Relaxed structures: Pm-3m HfRu(100) on Pm-3m BaNbO3(100)

8 cells of HfRu(100) on 5 of BaNbO3(100), with [01-1] along [012]; the film is strained by +0.4% and +0.4% in the plane and +0.0% along its normal. The learned potential PET-MAD placed the film on the substrate, for up to three pairs of terminations. DFT then relaxed up to 6 Å on each side of the interface, with the rest of the substrate held and the rest of the film rigid, and the same atoms of each slab alone.

The interface (15 Ba, 32 Hf, 15 Nb, 45 O and 32 Ru atoms), relaxed in r2SCAN+rVV10:
139
Lattice="4.0871 8.1741 0 -8.1741 4.0871 0 0 0 38.4" pbc="T T F"
O -2.047 2.039 7.533
O -6.134 6.126 7.533
O -2.047 6.126 7.533
O 2.041 6.126 7.533
O -2.047 10.213 7.533
Ba -8.168 4.086 7.617
Ba -4.081 4.086 7.617
Ba 0.006 4.086 7.617
Ba -4.081 8.173 7.617
Ba 0.006 8.173 7.617
Nb -2.044 2.041 9.546
O 0 2.042 9.546
O -6.129 4.084 9.546
O -2.042 4.084 9.546
Nb -6.131 6.128 9.546
O -4.087 6.129 9.546
Nb -2.044 6.128 9.546
O 0 6.129 9.546
Nb 2.043 6.128 9.546
O -6.129 8.171 9.546
O -2.042 8.171 9.546
O 2.045 8.171 9.546
O -4.087 10.216 9.546
Nb -2.044 10.215 9.546
O 0 10.216 9.546
O -2.044 2.043 11.597
Ba -4.09 4.083 11.632
Ba -0.003 4.083 11.632
O -6.131 6.13 11.597
O -2.044 6.13 11.597
O 2.043 6.13 11.597
Ba -4.09 8.17 11.632
Ba -0.003 8.17 11.632
Ba 4.085 8.17 11.632
O -2.044 10.217 11.597
O -4.088 2.045 13.629
O -0.001 2.039 13.629
O -2.041 4.085 13.629
Nb -6.125 6.136 13.642
O -4.093 6.134 13.607
Nb -2.051 6.135 13.642
Nb 2.05 6.123 13.642
O -6.126 8.178 13.607
O -2.05 8.167 13.607
O 2.04 8.173 13.629
O -4.082 10.211 13.607
Nb -2.05 10.209 13.642
Nb -2.044 2.042 13.673
O -6.131 4.085 13.655
O -0.001 6.129 13.655
O -2.044 2.042 15.704
Ba -4.061 4.108 15.699
Ba 0.021 4.06 15.699
O -2.127 6.144 15.668
O 2.128 6.114 15.668
O -6.115 6.213 15.668
Ba -0.022 8.199 15.7
Ba 4.061 8.152 15.7
O -2.059 10.132 15.668
Ba -4.086 8.173 15.822
O -6.13 4.086 17.369
O 0.001 6.129 17.369
O -0.026 1.812 17.666
O -4.058 2.273 17.667
O -1.812 4.059 17.667
O 1.978 4.107 17.71
Nb -6.189 6.069 17.741
O -4.108 6.063 17.71
Nb -1.98 6.071 17.741
Nb 1.98 6.189 17.74
O -1.977 8.151 17.71
O 1.815 8.201 17.666
O -4.065 10.283 17.71
Nb -1.984 10.282 17.74
Nb -2.042 2.043 17.933
Ru -0.011 1.175 19.74
Ru -4.067 2.91 19.741
Ru -1.172 4.07 19.74
Ru 1.18 8.188 19.741
Ru 2.037 4.899 19.808
Ru -4.897 6.117 19.808
Ru -2.028 7.359 19.808
Ru -3.27 10.226 19.809
Hf -6.126 4.085 21.115
Hf 0.005 6.128 21.115
Hf -2.038 2.042 21.23
Hf 0.989 3.023 21.199
Hf -3.02 5.069 21.2
Hf 3.03 7.188 21.199
Hf -0.979 9.234 21.2
Hf -4.082 8.172 21.284
Ru 0.011 1.01 22.849
Ru -4.088 3.074 22.849
Ru -1.006 4.092 22.849
Ru 1.016 8.166 22.849
Ru 2.039 5.117 22.854
Ru -5.113 6.119 22.854
Ru -2.029 7.141 22.854
Ru -3.051 10.225 22.854
Hf -2.038 2.042 24.439
Hf 1.028 3.065 24.428
Hf -6.125 4.085 24.412
Hf -3.062 5.108 24.429
Hf 0.005 6.129 24.411
Hf 3.072 7.149 24.428
Hf -4.082 8.172 24.444
Hf -1.018 9.192 24.428
Ru 0.005 1.02 26.047
Ru -4.082 3.063 26.047
Ru -1.017 4.085 26.047
Ru 2.049 5.107 26.047
Ru -5.104 6.129 26.047
Ru -2.038 7.15 26.047
Ru 1.027 8.172 26.047
Ru -3.06 10.216 26.047
Hf -2.036 2.042 27.645
Hf 1.029 3.064 27.645
Hf -6.123 4.086 27.645
Hf -3.058 5.107 27.645
Hf 0.007 6.129 27.645
Hf 3.072 7.151 27.645
Hf -4.08 8.173 27.645
Hf -1.015 9.194 27.645
Ru 0.004 1.017 29.33
Ru -4.083 3.061 29.33
Ru -1.018 4.082 29.33
Ru 2.047 5.104 29.33
Ru -5.105 6.126 29.33
Ru -2.04 7.147 29.33
Ru 1.026 8.169 29.33
Ru -3.061 10.213 29.33
Hf -2.037 2.043 30.858
Hf 1.029 3.065 30.858
Hf -6.124 4.087 30.858
Hf -3.058 5.108 30.858
Hf 0.007 6.13 30.858
Hf 3.072 7.152 30.858
Hf -4.08 8.174 30.858
Hf -1.015 9.195 30.858

The strained slab of Pm-3m HfRu(100) alone (32 Hf and 32 Ru atoms), relaxed in r2SCAN+rVV10:
64
Lattice="4.0871 8.1741 0 -8.1741 4.0871 0 0 0 25.6" pbc="T T F"
Ru -4.076 3.064 7.347
Ru -1.01 4.085 7.349
Ru -5.099 6.13 7.346
Ru -2.032 7.151 7.347
Ru -3.061 10.22 7.349
Ru 0.007 1.019 7.35
Ru 2.053 5.111 7.35
Ru 1.033 8.172 7.35
Hf -2.034 2.044 8.623
Hf 1.033 3.065 8.621
Hf -6.12 4.087 8.619
Hf -3.054 5.108 8.62
Hf 0.009 6.13 8.622
Hf 3.076 7.152 8.627
Hf -4.077 8.174 8.619
Hf -1.012 9.196 8.619
Ru 0.01 1.022 10.364
Ru -4.077 3.065 10.364
Ru -1.012 4.087 10.364
Ru 2.053 5.108 10.364
Ru -5.099 6.13 10.364
Ru -2.034 7.152 10.364
Ru 1.031 8.175 10.364
Ru -3.055 10.217 10.364
Hf -2.034 2.044 11.869
Hf 1.032 3.066 11.868
Hf -6.121 4.088 11.868
Hf -3.056 5.11 11.869
Hf 0.01 6.131 11.869
Hf 3.075 7.153 11.87
Hf -4.077 8.175 11.868
Hf -1.012 9.197 11.867
Ru 0.01 1.022 13.526
Ru -4.077 3.066 13.526
Ru -1.012 4.088 13.526
Ru 2.053 5.109 13.526
Ru -5.099 6.131 13.526
Ru -2.034 7.153 13.526
Ru 1.031 8.175 13.526
Ru -3.056 10.218 13.526
Hf -2.032 2.045 15.123
Hf 1.033 3.066 15.123
Hf -6.119 4.088 15.123
Hf -3.054 5.11 15.123
Hf 0.011 6.132 15.123
Hf 3.077 7.153 15.123
Hf -4.075 8.175 15.123
Hf -1.01 9.197 15.123
Ru 0.008 1.019 16.808
Ru -4.079 3.063 16.808
Ru -1.013 4.085 16.808
Ru 2.052 5.106 16.808
Ru -5.1 6.128 16.808
Ru -2.035 7.15 16.808
Ru 1.03 8.172 16.808
Ru -3.057 10.215 16.808
Hf -2.032 2.045 18.337
Hf 1.033 3.067 18.337
Hf -6.119 4.089 18.337
Hf -3.054 5.111 18.337
Hf 0.011 6.133 18.337
Hf 3.077 7.154 18.337
Hf -4.076 8.176 18.337
Hf -1.011 9.198 18.337

The interface (15 Ba, 32 Hf, 15 Nb, 45 O and 32 Ru atoms), relaxed in r2SCAN+rVV10:
139
Lattice="4.0871 8.1741 0 -8.1741 4.0871 0 0 0 38.4" pbc="T T F"
O -2.047 2.039 7.374
O -6.134 6.126 7.374
O -2.047 6.126 7.374
O 2.041 6.126 7.374
O -2.047 10.213 7.374
Ba -8.168 4.086 7.458
Ba -4.081 4.086 7.458
Ba 0.006 4.086 7.458
Ba -4.081 8.173 7.458
Ba 0.006 8.173 7.458
Nb -2.044 2.041 9.387
O 0 2.042 9.387
O -6.129 4.084 9.387
O -2.042 4.084 9.387
Nb -6.131 6.128 9.387
O -4.087 6.129 9.387
Nb -2.044 6.128 9.387
O 0 6.129 9.387
Nb 2.043 6.128 9.387
O -6.129 8.171 9.387
O -2.042 8.171 9.387
O 2.045 8.171 9.387
O -4.087 10.216 9.387
Nb -2.044 10.215 9.387
O 0 10.216 9.387
O -2.044 2.043 11.438
O -6.131 6.13 11.438
O -2.044 6.13 11.438
O 2.043 6.13 11.438
O -2.044 10.217 11.438
Ba -4.09 4.083 11.473
Ba -0.003 4.083 11.473
Ba -4.09 8.17 11.473
Ba -0.003 8.17 11.473
Ba 4.085 8.17 11.473
O -4.089 2.044 13.454
Nb -2.054 2.046 13.492
O -0.002 2.042 13.499
O -6.13 4.086 13.455
O -2.048 4.085 13.455
O 2.04 4.09 13.495
Nb -6.124 6.124 13.492
O -4.088 6.126 13.455
Nb -2.05 6.121 13.492
O 0.003 6.131 13.495
Nb 2.042 6.129 13.543
O -2.045 8.173 13.499
O 2.043 8.169 13.495
O -4.093 10.214 13.495
Nb -2.04 10.224 13.492
O -2.107 2.082 15.479
O -6.073 6.091 15.479
O -2.083 6.07 15.479
O -2.005 10.277 15.479
Ba -4.088 4.086 15.612
Ba 0.021 4.103 15.598
O 2.042 6.13 15.575
Ba -4.106 8.196 15.597
Ba 0.015 8.152 15.599
Ba 4.064 8.157 15.598
O -0.003 2.043 17.372
O -2.046 8.174 17.374
Nb -2.026 1.982 17.583
Nb -1.984 6.147 17.584
Nb -6.146 6.193 17.584
Nb -2.109 10.202 17.583
O -6.212 4.119 17.683
O -1.968 4.056 17.682
O -4.057 6.209 17.682
O -0.033 10.14 17.683
O 1.834 4.081 17.824
O -0.009 6.338 17.823
O 2.249 8.18 17.823
O -4.084 10.01 17.823
Nb 2.04 6.131 18.027
Hf -1.912 3.603 19.863
Hf -6.272 4.575 19.863
Hf -3.605 6.266 19.864
Hf -0.49 10.081 19.861
Hf 1.324 3.87 19.959
Hf -0.218 6.843 19.96
Hf 2.751 8.386 19.961
Hf -3.877 9.503 19.96
Ru -4.093 4.086 21.502
Ru 2.038 6.129 21.501
Ru -0.006 2.042 21.565
Ru -2.049 8.173 21.565
Ru -0.967 5.111 21.673
Ru -5.118 7.21 21.673
Ru 1.019 9.134 21.673
Ru -3.131 11.235 21.672
Hf -2.037 3.063 23.189
Hf 1.03 4.08 23.219
Hf -6.149 5.109 23.189
Hf -3.07 6.142 23.189
Hf -0.011 7.137 23.22
Hf 3.046 8.178 23.219
Hf -4.087 9.209 23.219
Hf -1.029 10.204 23.188
Ru -0.006 2.042 24.793
Ru -4.093 4.086 24.773
Ru -1.033 5.11 24.803
Ru 2.038 6.129 24.787
Ru -5.117 7.146 24.803
Ru -2.049 8.173 24.793
Ru 1.018 9.2 24.803
Ru -3.066 11.236 24.803
Hf -2.05 3.064 26.449
Hf 1.016 4.086 26.449
Hf -6.137 5.108 26.449
Hf -3.071 6.13 26.449
Hf -0.006 7.151 26.449
Hf 3.059 8.173 26.449
Hf -4.093 9.195 26.449
Hf -1.028 10.217 26.449
Ru -0.006 2.04 27.984
Ru -4.093 4.083 27.984
Ru -1.027 5.105 27.984
Ru 2.038 6.127 27.984
Ru -5.114 7.149 27.984
Ru -2.049 8.171 27.984
Ru 1.016 9.192 27.984
Ru -3.071 11.236 27.984
Hf -2.05 3.061 29.7
Hf 1.016 4.082 29.7
Hf -6.137 5.104 29.7
Hf -3.071 6.126 29.7
Hf -0.006 7.147 29.7
Hf 3.059 8.169 29.7
Hf -4.093 9.191 29.7
Hf -1.028 10.213 29.7
Ru -0.008 2.037 30.993
Ru -4.095 4.081 30.993
Ru -1.029 5.103 30.993
Ru 2.036 6.124 30.993
Ru -5.116 7.146 30.993
Ru -2.051 8.168 30.993
Ru 1.014 9.19 30.993
Ru -3.073 11.233 30.993

The strained slab of Pm-3m HfRu(100) alone (32 Hf and 32 Ru atoms), relaxed in r2SCAN+rVV10:
64
Lattice="4.0871 8.1741 0 -8.1741 4.0871 0 0 0 25.6" pbc="T T F"
Hf -2.049 3.063 7.408
Hf 1.015 4.09 7.393
Hf -6.139 5.115 7.389
Hf -3.074 6.13 7.408
Hf -0.006 7.16 7.395
Hf 3.064 8.174 7.406
Hf -4.093 9.196 7.407
Hf -1.032 10.228 7.392
Ru -0.007 2.046 8.873
Ru -4.093 4.091 8.873
Ru -1.028 5.112 8.873
Ru 2.037 6.135 8.872
Ru -5.115 7.157 8.874
Ru -2.05 8.176 8.872
Ru 1.015 9.199 8.873
Ru -3.072 11.242 8.874
Hf -2.05 3.067 10.584
Hf 1.015 4.089 10.579
Hf -6.137 5.111 10.578
Hf -3.072 6.132 10.584
Hf -0.007 7.155 10.579
Hf 3.059 8.175 10.584
Hf -4.093 9.197 10.584
Hf -1.028 10.22 10.579
Ru -0.006 2.046 12.134
Ru -4.094 4.089 12.134
Ru -1.028 5.111 12.134
Ru 2.036 6.133 12.134
Ru -5.116 7.154 12.134
Ru -2.049 8.177 12.134
Ru 1.014 9.198 12.134
Ru -3.071 11.242 12.134
Hf -2.05 3.068 13.802
Hf 1.015 4.09 13.802
Hf -6.137 5.112 13.802
Hf -3.072 6.133 13.802
Hf -0.007 7.155 13.802
Hf 3.059 8.177 13.802
Hf -4.094 9.199 13.802
Hf -1.028 10.22 13.802
Ru -0.006 2.044 15.337
Ru -4.093 4.087 15.337
Ru -1.028 5.109 15.337
Ru 2.037 6.131 15.337
Ru -5.115 7.152 15.337
Ru -2.05 8.174 15.337
Ru 1.016 9.196 15.337
Ru -3.071 11.24 15.337
Hf -2.05 3.064 17.053
Hf 1.015 4.086 17.053
Hf -6.137 5.108 17.053
Hf -3.072 6.13 17.053
Hf -0.007 7.151 17.053
Hf 3.059 8.173 17.053
Hf -4.094 9.195 17.053
Hf -1.028 10.216 17.053
Ru -0.008 2.041 18.346
Ru -4.095 4.084 18.346
Ru -1.03 5.106 18.346
Ru 2.036 6.128 18.346
Ru -5.117 7.15 18.346
Ru -2.052 8.171 18.346
Ru 1.014 9.193 18.346
Ru -3.073 11.237 18.346

The interface (15 Ba, 32 Hf, 15 Nb, 45 O and 32 Ru atoms), relaxed in r2SCAN+rVV10:
139
Lattice="4.0871 8.1741 0 -8.1741 4.0871 0 0 0 38.4" pbc="T T F"
O -4.087 2.045 7.377
Nb -2.043 2.044 7.446
O 0.001 2.045 7.377
O -6.132 4.086 7.376
O -2.045 4.086 7.376
O 2.042 4.086 7.376
Nb -6.13 6.131 7.446
O -4.087 6.132 7.377
Nb -2.043 6.131 7.446
O 0.001 6.132 7.377
Nb 2.044 6.131 7.446
O -2.045 8.173 7.376
O 2.042 8.173 7.376
O -4.087 10.219 7.377
Nb -2.043 10.219 7.446
Ba -4.089 4.085 9.339
Ba -0.002 4.085 9.339
Ba -4.089 8.173 9.339
Ba -0.002 8.173 9.339
Ba 4.085 8.173 9.339
O -2.042 2.043 9.382
O -6.129 6.13 9.382
O -2.042 6.13 9.382
O 2.045 6.13 9.382
O -2.042 10.217 9.382
O -4.085 2.044 11.439
Nb -2.042 2.043 11.444
O 0.002 2.044 11.439
O -6.128 4.087 11.438
O -2.041 4.087 11.438
Nb -6.129 6.13 11.444
O -4.085 6.131 11.439
Nb -2.042 6.13 11.444
O 0.002 6.131 11.439
Nb 2.045 6.13 11.444
O -6.128 8.174 11.438
O -2.041 8.174 11.438
O 2.046 8.174 11.438
O -4.085 10.218 11.439
Nb -2.042 10.217 11.444
O -2.033 2.03 13.485
Ba -8.17 4.092 13.48
Ba -4.08 4.085 13.48
Ba 0.002 4.087 13.481
O -6.116 6.14 13.485
O -2.055 6.121 13.485
O 2.036 6.143 13.485
Ba -4.091 8.176 13.48
Ba 0 8.169 13.48
O -2.042 10.217 13.468
O 0.024 2.034 15.463
O -6.117 4.105 15.498
O -2.051 4.064 15.463
O 2.055 4.109 15.463
O -4.085 6.13 15.483
O -0.021 6.14 15.463
O -2.054 8.155 15.499
O 2.045 8.174 15.483
O -4.104 10.229 15.498
O 0.02 10.205 15.499
Nb -2.029 2.028 15.573
Nb -6.113 6.143 15.573
Nb -2.057 6.117 15.573
Nb 2.032 6.146 15.573
Nb -2.042 10.217 15.554
O -2.042 10.217 17.398
O -1.893 2.02 17.481
O -2.064 5.982 17.48
O 1.897 6.153 17.481
O -6.106 6.279 17.481
Ba -4.057 4.03 17.615
Ba -8.115 4.115 17.615
Ba 0.002 4.087 17.551
Ba -0.055 8.145 17.615
Ba -4.114 8.231 17.614
Ru -1.182 2.045 19.888
Ru -2.038 5.269 19.889
Ru 1.186 6.126 19.888
Ru -6.131 6.988 19.888
Ru -5.157 4.067 20.106
Ru -3.013 8.19 20.106
Ru -0.016 9.244 20.106
Ru -4.067 11.187 20.106
Hf 0.002 4.085 21.19
Hf -3.03 3.122 21.31
Hf -7.209 5.139 21.31
Hf -4.085 6.129 21.311
Hf -0.96 7.118 21.31
Hf 2.046 8.172 21.311
Hf -5.139 9.135 21.31
Hf -2.041 10.216 21.417
Ru -1.021 2.054 23.003
Ru -2.029 5.109 23.003
Ru 1.026 6.116 23.003
Ru -6.141 7.149 23.003
Ru -5.111 4.097 23.057
Ru -3.059 8.16 23.056
Ru 0.014 9.198 23.057
Ru -4.097 11.234 23.057
Hf -3.06 3.067 24.549
Hf 0.002 4.085 24.521
Hf -7.154 5.109 24.549
Hf -1.016 7.148 24.549
Hf -5.109 9.19 24.549
Hf -4.085 6.128 24.551
Hf 2.046 8.172 24.551
Hf -2.041 10.216 24.577
Ru -1.02 2.041 26.195
Ru -5.107 4.085 26.195
Ru -2.042 5.107 26.195
Ru 1.024 6.128 26.195
Ru -6.128 7.15 26.195
Ru -3.063 8.172 26.195
Ru 0.002 9.194 26.195
Ru -4.085 11.237 26.195
Hf -3.061 3.063 27.792
Hf 0.004 4.085 27.792
Hf -7.148 5.107 27.792
Hf -4.083 6.129 27.792
Hf -1.018 7.151 27.792
Hf 2.048 8.172 27.792
Hf -5.105 9.194 27.792
Hf -2.039 10.216 27.792
Ru -1.021 2.038 29.477
Ru -5.108 4.082 29.477
Ru -2.043 5.104 29.477
Ru 1.023 6.125 29.477
Ru -6.13 7.147 29.477
Ru -3.064 8.169 29.477
Ru 0.001 9.191 29.477
Ru -4.086 11.234 29.477
Hf -3.062 3.064 31.005
Hf 0.004 4.086 31.005
Hf -7.149 5.108 31.005
Hf -4.083 6.13 31.005
Hf -1.018 7.152 31.005
Hf 2.047 8.173 31.005
Hf -5.105 9.195 31.005
Hf -2.04 10.217 31.005
